Relaxed surfaces of Mg2SiCu3 (P63/mmc)

Miller indices refer to the conventional cell with roughly a = 5.0 Å, c = 7.8 Å. A slab's termination, or an adsorbate's site, needn't be the most stable one. Unless it was free, the lattice is the bulk crystal's, which may come from another functional.

A (20-21) slab (60 Cu, 40 Mg and 20 Si atoms), relaxed in r2SCAN:
120
Lattice="9.954 0 0 2.4885 16.2242 0 0 0 24.7083" pbc="T T F"
Si 9.954 3.731 7.339
Mg 2.499 0.059 7.664
Mg 7.457 0.066 7.67
Mg 2.494 12.039 7.945
Mg 7.461 12.033 7.944
Cu 9.954 1.56 8.043
Cu 4.978 1.449 8.067
Mg 2.512 3.011 8.244
Mg 7.444 3.015 8.246
Si 4.978 7.555 8.208
Cu 3.69 9.585 8.168
Cu 6.264 9.583 8.167
Cu 8.678 9.589 8.16
Cu 11.231 9.59 8.161
Si 9.954 7.556 8.264
Cu 1.22 5.47 8.372
Cu 3.772 5.54 8.449
Cu 8.737 5.469 8.377
Cu 4.977 13.613 8.379
Cu 9.957 13.614 8.382
Cu 6.183 5.539 8.454
Mg 7.464 14.943 8.729
Mg 2.492 14.963 8.715
Si 4.981 11.33 9.15
Si 9.951 11.339 9.147
Mg 2.482 7.603 9.58
Mg 7.473 7.602 9.583
Mg 4.976 3.47 9.949
Cu 1.225 0.914 10.083
Cu 3.734 0.938 10.074
Cu 6.221 0.935 10.075
Cu 8.73 0.911 10.086
Mg 9.955 3.444 10.07
Cu 4.978 9.016 10.192
Cu 9.953 9.047 10.217
Si 4.986 15.057 10.281
Si 9.949 15.052 10.29
Cu 2.501 4.894 10.379
Cu 7.454 4.891 10.383
Mg 2.49 10.456 10.519
Mg 7.464 10.456 10.523
Cu 3.721 12.982 10.47
Cu 6.233 12.98 10.474
Cu 8.692 12.985 10.469
Cu 11.217 12.986 10.466
Mg 9.954 6.35 10.846
Mg 4.977 6.352 10.857
Si 2.491 2.632 11.26
Si 7.464 2.63 11.264
Mg 2.492 15.142 11.768
Mg 7.462 15.155 11.766
Mg 9.952 11.017 12.139
Cu 2.493 0.356 12.186
Cu 7.462 0.359 12.189
Cu 3.742 8.475 12.22
Cu 6.212 8.474 12.222
Cu 8.717 8.469 12.233
Cu 11.191 8.469 12.229
Mg 4.979 10.989 12.165
Si 2.494 6.394 12.353
Si 7.46 6.395 12.355
Mg 4.975 1.8 12.544
Cu 1.237 4.32 12.476
Cu 3.742 4.315 12.486
Cu 6.212 4.314 12.489
Cu 8.717 4.32 12.479
Cu 2.492 12.43 12.519
Cu 7.461 12.433 12.522
Mg 9.956 1.772 12.569
Mg 4.98 13.858 12.942
Mg 9.951 13.871 12.941
Si 2.49 10.159 13.444
Si 7.463 10.157 13.449
Mg 4.977 6.436 13.852
Mg 9.954 6.439 13.863
Mg 2.49 2.333 14.186
Mg 7.464 2.333 14.189
Cu 3.75 16.028 14.239
Cu 6.21 16.033 14.235
Cu 8.721 16.031 14.239
Cu 11.179 16.028 14.242
Cu 2.5 7.898 14.325
Cu 7.453 7.895 14.33
Si 2.494 13.961 14.419
Si 7.457 13.956 14.428
Cu 9.955 3.741 14.492
Cu 4.976 3.773 14.516
Mg 9.953 9.345 14.639
Cu 3.733 11.854 14.633
Cu 6.22 11.851 14.635
Cu 8.729 11.875 14.625
Cu 11.178 11.878 14.622
Mg 4.978 9.319 14.759
Mg 2.481 5.187 15.126
Mg 7.472 5.186 15.129
Si 9.957 1.45 15.562
Si 4.973 1.459 15.559
Mg 9.951 14.05 15.994
Mg 4.979 14.07 15.98
Cu 6.183 7.249 16.259
Cu 1.217 7.32 16.331
Cu 3.771 7.25 16.254
Cu 8.734 7.319 16.337
Cu 2.486 15.399 16.326
Cu 7.465 15.4 16.33
Si 9.954 5.233 16.444
Cu 1.276 3.2 16.548
Cu 3.69 3.206 16.541
Cu 6.264 3.204 16.541
Cu 8.677 3.199 16.547
Si 4.976 5.234 16.5
Mg 2.51 9.774 16.462
Mg 7.442 9.778 16.464
Cu 4.976 11.34 16.641
Cu 9.954 11.229 16.665
Mg 7.46 0.75 16.763
Mg 2.493 0.756 16.764
Mg 2.497 12.723 17.038
Mg 7.455 12.73 17.045
Si 9.954 9.058 17.369
